Relaxed structures: MgLaCuP2

In MgLaCuP2, one Mg atom in 6 was replaced by In or Sb. All runs used one cell of 30 atoms, in which the atoms and the lattice relaxed.

In substituting for Mg in MgLaCuP2 (P3m1), 1 in 6, relaxed in r2SCAN (VASP):
{"group": "P31m", "cell": {"a": 7.14, "c": 14.145}, "sites": [["Cu", "3c", 0, 0.66, 0.6498], ["Cu", "3c", 0, 0.6664, 0.1729], ["In", "1a", 0, 0, 0.8029], ["La", "3c", 0, 0.3315, 0.495], ["La", "3c", 0, 0.3333, 0.0064], ["Mg", "1a", 0, 0, 0.3008], ["Mg", "2b", "1/3", "2/3", 0.2997], ["Mg", "2b", "1/3", "2/3", 0.7976], ["P", "1a", 0, 0, 0.1251], ["P", "1a", 0, 0, 0.6246], ["P", "2b", "1/3", "2/3", 0.1249], ["P", "2b", "1/3", "2/3", 0.6209], ["P", "3c", 0, 0.6633, 0.8705], ["P", "3c", 0, 0.6653, 0.3612]]}

In substituting for Mg in MgLaCuP2 (P3m1), 1 in 6, relaxed in PBEsol (VASP):
{"group": "P31m", "cell": {"a": 7.079, "c": 13.955}, "sites": [["Cu", "3c", 0, 0.3337, 0.8289], ["Cu", "3c", 0, 0.339, 0.347], ["In", "1a", 0, 0, 0.1965], ["La", "3c", 0, 0.6668, 0.9949], ["La", "3c", 0, 0.6681, 0.5046], ["Mg", "1a", 0, 0, 0.699], ["Mg", "2b", "1/3", "2/3", 0.2027], ["Mg", "2b", "1/3", "2/3", 0.6999], ["P", "1a", 0, 0, 0.3765], ["P", "1a", 0, 0, 0.8764], ["P", "2b", "1/3", "2/3", 0.3807], ["P", "2b", "1/3", "2/3", 0.8766], ["P", "3c", 0, 0.3344, 0.6371], ["P", "3c", 0, 0.3372, 0.1291]]}

Sb substituting for Mg in MgLaCuP2 (P3m1), 1 in 6, spin-polarized, relaxed in r2SCAN (VASP):
{"group": "P31m", "cell": {"a": 7.139, "c": 14.395}, "sites": [["Cu", "3c", 0, 0.3321, 0.3589], ["Cu", "3c", 0, 0.3349, 0.8262], ["La", "3c", 0, 0.6672, 0.5073], ["La", "3c", 0, 0.6703, 0.9894], ["Mg", "1a", 0, 0, 0.6987], ["Mg", "2b", "1/3", "2/3", 0.202], ["Mg", "2b", "1/3", "2/3", 0.7013], ["P", "1a", 0, 0, 0.3936], ["P", "1a", 0, 0, 0.8704], ["P", "2b", "1/3", "2/3", 0.3784], ["P", "2b", "1/3", "2/3", 0.873], ["P", "3c", 0, 0.3349, 0.6389], ["P", "3c", 0, 0.3473, 0.1235], ["Sb", "1a", 0, 0, 0.1879]]}

Sb substituting for Mg in MgLaCuP2 (P3m1), 1 in 6, spin-polarized, relaxed in PBEsol (VASP):
{"group": "P31m", "cell": {"a": 7.074, "c": 14.198}, "sites": [["Cu", "3c", 0, 0.665, 0.1739], ["Cu", "3c", 0, 0.6671, 0.6429], ["La", "3c", 0, 0.3307, 0.0104], ["La", "3c", 0, 0.3337, 0.4926], ["Mg", "1a", 0, 0, 0.3018], ["Mg", "2b", "1/3", "2/3", 0.2998], ["Mg", "2b", "1/3", "2/3", 0.7978], ["P", "1a", 0, 0, 0.128], ["P", "1a", 0, 0, 0.6074], ["P", "2b", "1/3", "2/3", 0.126], ["P", "2b", "1/3", "2/3", 0.6203], ["P", "3c", 0, 0.657, 0.8774], ["P", "3c", 0, 0.6656, 0.3619], ["Sb", "1a", 0, 0, 0.8049]]}
